Relaxed crystal structures

TlIn7Te8Se4 (P1), relaxed in r2SCAN+rVV10:
{"group": "P1", "cell": {"a": 7.461, "b": 12.821, "c": 7.555, "alpha": 90.18, "beta": 109.87, "gamma": 90.16}, "sites": [["Tl", "1a", 0.0544, 0.411, 0.0115], ["In", "1a", 0.042, 0.591, 0.5054], ["In", "1a", 0.546, 0.9104, 0.0095], ["In", "1a", 0.5465, 0.0899, 0.5107], ["In", "1a", -0.0005, 0.7586, -0.0001], ["In", "1a", 0.0003, 0.2422, 0.4995], ["In", "1a", 0.5077, 0.2557, 0.0036], ["In", "1a", 0.4996, 0.7428, 0.4994], ["Te", "1a", 0.3531, 0.0756, 0.116], ["Te", "1a", 0.3519, 0.9241, 0.6151], ["Te", "1a", 0.8465, 0.5784, 0.1115], ["Te", "1a", 0.8496, 0.4243, 0.6086], ["Te", "1a", 0.3958, 0.7226, 0.105], ["Te", "1a", 0.3979, 0.2771, 0.6096], ["Te", "1a", 0.9016, 0.2176, 0.1075], ["Te", "1a", 0.896, 0.7786, 0.6061], ["Se", "1a", 0.4248, 0.4179, 0.1553], ["Se", "1a", 0.4029, 0.5812, 0.6409], ["Se", "1a", 0.9068, 0.9196, 0.1474], ["Se", "1a", 0.9071, 0.0822, 0.6487]]}

TlIn7Te8Se4 (P1), relaxed in r2SCAN:
{"group": "P1", "cell": {"a": 7.521, "b": 13.054, "c": 7.633, "alpha": 90.16, "beta": 109.42, "gamma": 90.16}, "sites": [["Tl", "1a", 0.0549, 0.412, 0.0099], ["In", "1a", 0.0434, 0.5903, 0.5047], ["In", "1a", 0.5468, 0.9113, 0.0085], ["In", "1a", 0.5473, 0.0891, 0.5096], ["In", "1a", -0.0006, 0.7576, -0.0001], ["In", "1a", 0.0006, 0.2434, 0.4992], ["In", "1a", 0.5077, 0.2542, 0.0028], ["In", "1a", 0.4996, 0.7442, 0.4994], ["Te", "1a", 0.3599, 0.0756, 0.1183], ["Te", "1a", 0.3587, 0.9242, 0.6174], ["Te", "1a", 0.8536, 0.5786, 0.1145], ["Te", "1a", 0.8566, 0.4243, 0.6102], ["Te", "1a", 0.3953, 0.7278, 0.1076], ["Te", "1a", 0.3976, 0.2722, 0.6114], ["Te", "1a", 0.9013, 0.2224, 0.1097], ["Te", "1a", 0.8956, 0.7737, 0.6086], ["Se", "1a", 0.4221, 0.4142, 0.1495], ["Se", "1a", 0.401, 0.5849, 0.637], ["Se", "1a", 0.9042, 0.9165, 0.1423], ["Se", "1a", 0.9046, 0.0858, 0.6445]]}

CdIn6SnTe8Se4 (P1), relaxed in r2SCAN+rVV10:
{"group": "P1", "cell": {"a": 7.423, "b": 12.79, "c": 7.512, "alpha": 90.14, "beta": 109.1, "gamma": 89.92}, "sites": [["Sn", "1a", 0.0357, 0.4148, 0.0158], ["In", "1a", 0.0477, 0.5985, 0.5115], ["In", "1a", 0.5515, 0.9083, 0.0097], ["In", "1a", 0.545, 0.085, 0.5092], ["Cd", "1a", 0.0042, 0.7681, 0.0044], ["In", "1a", 0.0037, 0.2411, 0.5061], ["In", "1a", 0.4932, 0.2541, -0.0036], ["In", "1a", 0.5059, 0.7425, 0.4945], ["Te", "1a", 0.3485, 0.0758, 0.1159], ["Te", "1a", 0.3492, 0.9221, 0.6149], ["Te", "1a", 0.8441, 0.5782, 0.1174], ["Te", "1a", 0.8563, 0.4261, 0.6214], ["Te", "1a", 0.4001, 0.7227, 0.1031], ["Te", "1a", 0.3983, 0.2773, 0.6044], ["Te", "1a", 0.8967, 0.2224, 0.1061], ["Te", "1a", 0.8976, 0.7814, 0.6072], ["Se", "1a", 0.3953, 0.4214, 0.1364], ["Se", "1a", 0.4061, 0.5785, 0.6339], ["Se", "1a", 0.9043, 0.933, 0.1462], ["Se", "1a", 0.9062, 0.083, 0.6549]]}

CdIn10SnTe12Se6 (P1), relaxed in r2SCAN+rVV10:
{"group": "P1", "cell": {"a": 12.869, "b": 12.826, "c": 7.532, "alpha": 90.18, "beta": 106.76, "gamma": 119.96}, "sites": [["Cd", "1a", -0.0025, 0.7604, -0.0011], ["Sn", "1a", 0.3355, 0.4217, 0.0025], ["In", "1a", 0.6664, 0.0919, 0.0015], ["In", "1a", 0.0225, 0.4231, 0.0117], ["In", "1a", 0.705, 0.7724, 0.0097], ["In", "1a", 0.3648, 0.0862, 0.0064], ["In", "1a", 0.029, 0.6095, 0.5059], ["In", "1a", 0.6959, 0.9379, 0.507], ["In", "1a", 0.3657, 0.2693, 0.5128], ["In", "1a", -0.0062, 0.2414, 0.5002], ["In", "1a", 0.673, 0.5801, 0.5062], ["In", "1a", 0.3337, 0.9088, 0.4928], ["Te", "1a", 0.2332, 0.1915, 0.1128], ["Te", "1a", 0.9004, 0.5283, 0.1163], ["Te", "1a", 0.5645, 0.8599, 0.1131], ["Te", "1a", 0.232, 0.0393, 0.6119], ["Te", "1a", 0.9028, 0.3788, 0.618], ["Te", "1a", 0.5685, 0.7082, 0.6153], ["Te", "1a", 0.2632, 0.8534, 0.1024], ["Te", "1a", 0.9317, 0.1867, 0.1085], ["Te", "1a", 0.5983, 0.5262, 0.1042], ["Te", "1a", 0.2642, 0.4096, 0.6102], ["Te", "1a", 0.9322, 0.7466, 0.6033], ["Te", "1a", 0.599, 0.0775, 0.6075], ["Se", "1a", 0.27, 0.5445, 0.1545], ["Se", "1a", 0.9409, 0.8965, 0.1516], ["Se", "1a", 0.6045, 0.2255, 0.1403], ["Se", "1a", 0.2703, 0.7156, 0.6375], ["Se", "1a", 0.9369, 0.0524, 0.6521], ["Se", "1a", 0.6054, 0.3833, 0.6417]]}

MgIn10SnTe12Se6 (P1), relaxed in r2SCAN+rVV10:
{"group": "P1", "cell": {"a": 12.853, "b": 12.819, "c": 7.533, "alpha": 90.11, "beta": 106.86, "gamma": 119.88}, "sites": [["Mg", "1a", -0.0015, 0.7624, 0.0015], ["Sn", "1a", 0.3361, 0.4228, 0.0032], ["In", "1a", 0.666, 0.0918, 0.0005], ["In", "1a", 0.0223, 0.4237, 0.0112], ["In", "1a", 0.706, 0.7723, 0.0092], ["In", "1a", 0.3643, 0.0867, 0.0055], ["In", "1a", 0.03, 0.6102, 0.5082], ["In", "1a", 0.696, 0.9378, 0.5069], ["In", "1a", 0.3655, 0.2693, 0.5131], ["In", "1a", -0.0062, 0.2412, 0.5006], ["In", "1a", 0.6727, 0.5805, 0.507], ["In", "1a", 0.3334, 0.9088, 0.4931], ["Te", "1a", 0.2334, 0.1926, 0.113], ["Te", "1a", 0.9039, 0.5329, 0.1175], ["Te", "1a", 0.5654, 0.8599, 0.1127], ["Te", "1a", 0.2311, 0.0393, 0.6113], ["Te", "1a", 0.9025, 0.3788, 0.6172], ["Te", "1a", 0.5675, 0.7083, 0.6149], ["Te", "1a", 0.2608, 0.8541, 0.1022], ["Te", "1a", 0.9318, 0.1876, 0.1086], ["Te", "1a", 0.5989, 0.5264, 0.1052], ["Te", "1a", 0.2642, 0.4099, 0.6107], ["Te", "1a", 0.9327, 0.7455, 0.6099], ["Te", "1a", 0.5986, 0.0775, 0.6063], ["Se", "1a", 0.2701, 0.5456, 0.1539], ["Se", "1a", 0.9421, 0.8935, 0.1458], ["Se", "1a", 0.6041, 0.2253, 0.1396], ["Se", "1a", 0.2716, 0.7164, 0.6394], ["Se", "1a", 0.9372, 0.0524, 0.6529], ["Se", "1a", 0.6053, 0.3835, 0.6425]]}

CdIn10GeTe12Se6 (P1), relaxed in r2SCAN+rVV10:
{"group": "P1", "cell": {"a": 12.805, "b": 12.803, "c": 7.509, "alpha": 89.74, "beta": 107.23, "gamma": 119.82}, "sites": [["Cd", "1a", -0.0064, 0.7594, -0.0083], ["Ge", "1a", 0.3365, 0.4208, 0.0042], ["In", "1a", 0.6687, 0.0939, 0.0024], ["In", "1a", 0.0276, 0.4224, 0.0136], ["In", "1a", 0.6977, 0.7683, 0.0061], ["In", "1a", 0.3651, 0.0902, 0.0041], ["In", "1a", 0.0288, 0.6095, 0.5057], ["In", "1a", 0.6946, 0.9372, 0.5073], ["In", "1a", 0.3669, 0.2725, 0.516], ["In", "1a", -0.0053, 0.2413, 0.5079], ["In", "1a", 0.669, 0.579, 0.5045], ["In", "1a", 0.333, 0.9104, 0.4938], ["Te", "1a", 0.2403, 0.2047, 0.1104], ["Te", "1a", 0.9038, 0.5281, 0.1142], ["Te", "1a", 0.5621, 0.8613, 0.112], ["Te", "1a", 0.229, 0.0406, 0.6073], ["Te", "1a", 0.9023, 0.3788, 0.6194], ["Te", "1a", 0.5626, 0.7063, 0.6103], ["Te", "1a", 0.2618, 0.8572, 0.1017], ["Te", "1a", 0.9355, 0.187, 0.1155], ["Te", "1a", 0.5851, 0.5208, 0.1], ["Te", "1a", 0.267, 0.4097, 0.6326], ["Te", "1a", 0.9286, 0.7457, 0.5951], ["Te", "1a", 0.5991, 0.0787, 0.6064], ["Se", "1a", 0.2782, 0.5377, 0.1448], ["Se", "1a", 0.9349, 0.8928, 0.1454], ["Se", "1a", 0.606, 0.2282, 0.1374], ["Se", "1a", 0.2714, 0.7172, 0.6403], ["Se", "1a", 0.9365, 0.0513, 0.6599], ["Se", "1a", 0.6074, 0.3845, 0.6468]]}

CdIn10GeTe13Se5 (P1), relaxed in r2SCAN+rVV10:
{"group": "P1", "cell": {"a": 12.875, "b": 12.825, "c": 7.506, "alpha": 90.34, "beta": 106.76, "gamma": 119.95}, "sites": [["Cd", "1a", -0.0045, 0.7617, -0.0005], ["Ge", "1a", 0.3389, 0.421, 0.008], ["In", "1a", 0.6662, 0.0911, 0.0075], ["In", "1a", 0.0144, 0.4214, 0.0119], ["In", "1a", 0.7037, 0.77, 0.0181], ["In", "1a", 0.3643, 0.0903, 0.0034], ["In", "1a", 0.0262, 0.6105, 0.5039], ["In", "1a", 0.6976, 0.9394, 0.5125], ["In", "1a", 0.3659, 0.2724, 0.5138], ["In", "1a", -0.0026, 0.2449, 0.5081], ["In", "1a", 0.671, 0.5783, 0.5061], ["In", "1a", 0.3338, 0.9105, 0.4897], ["Te", "1a", 0.2399, 0.2037, 0.1101], ["Te", "1a", 0.8932, 0.5289, 0.1138], ["Te", "1a", 0.5636, 0.8595, 0.1178], ["Te", "1a", 0.2308, 0.0402, 0.6071], ["Te", "1a", 0.9007, 0.3795, 0.6161], ["Te", "1a", 0.5719, 0.7102, 0.6225], ["Te", "1a", 0.2613, 0.8568, 0.0968], ["Te", "1a", 0.9313, 0.1874, 0.1135], ["Te", "1a", 0.5869, 0.5197, 0.1017], ["Te", "1a", 0.27, 0.4119, 0.6362], ["Te", "1a", 0.9298, 0.7474, 0.6024], ["Te", "1a", 0.5995, 0.078, 0.612], ["Te", "1a", 0.2795, 0.5479, 0.1779], ["Se", "1a", 0.9397, 0.8976, 0.1553], ["Se", "1a", 0.6041, 0.2253, 0.1448], ["Se", "1a", 0.2676, 0.7118, 0.6206], ["Se", "1a", 0.9386, 0.0548, 0.6576], ["Se", "1a", 0.6053, 0.383, 0.6446]]}

CdIn10SnTe12Se6 (P1), relaxed in r2SCAN+rVV10:
{"group": "P1", "cell": {"a": 12.798, "b": 12.59, "c": 7.547, "alpha": 87.53, "beta": 109.57, "gamma": 118.44}, "sites": [["Cd", "1a", 0.0118, 0.7631, -0.0156], ["Sn", "1a", 0.3607, 0.5738, 0.9143], ["In", "1a", 0.6702, 0.0991, -0.0049], ["In", "1a", 0.0166, 0.4177, 0.0114], ["In", "1a", 0.7295, 0.7675, 0.0228], ["In", "1a", 0.3619, 0.0935, 0.0194], ["In", "1a", 0.0196, 0.6014, 0.499], ["In", "1a", 0.6963, 0.9377, 0.5154], ["In", "1a", 0.3663, 0.2683, 0.4893], ["In", "1a", -0.0075, 0.2363, 0.5091], ["In", "1a", 0.6648, 0.5731, 0.4934], ["In", "1a", 0.3353, 0.913, 0.5005], ["Te", "1a", 0.2627, 0.2327, 0.0964], ["Te", "1a", 0.8971, 0.5307, 0.1074], ["Te", "1a", 0.585, 0.862, 0.1122], ["Te", "1a", 0.2331, 0.042, 0.6138], ["Te", "1a", 0.8942, 0.3724, 0.614], ["Te", "1a", 0.5714, 0.7086, 0.6244], ["Te", "1a", 0.2782, 0.8536, 0.118], ["Te", "1a", 0.9337, 0.181, 0.1172], ["Te", "1a", 0.5748, 0.5268, 0.0874], ["Te", "1a", 0.2496, 0.4066, 0.5699], ["Te", "1a", 0.9233, 0.7439, 0.5824], ["Te", "1a", 0.5965, 0.0804, 0.5978], ["Se", "1a", 0.2624, 0.5369, 0.1694], ["Se", "1a", 0.9624, 0.9064, 0.1332], ["Se", "1a", 0.6053, 0.2252, 0.1376], ["Se", "1a", 0.2643, 0.72, 0.6808], ["Se", "1a", 0.9369, 0.047, 0.6742], ["Se", "1a", 0.6053, 0.3869, 0.6663]]}
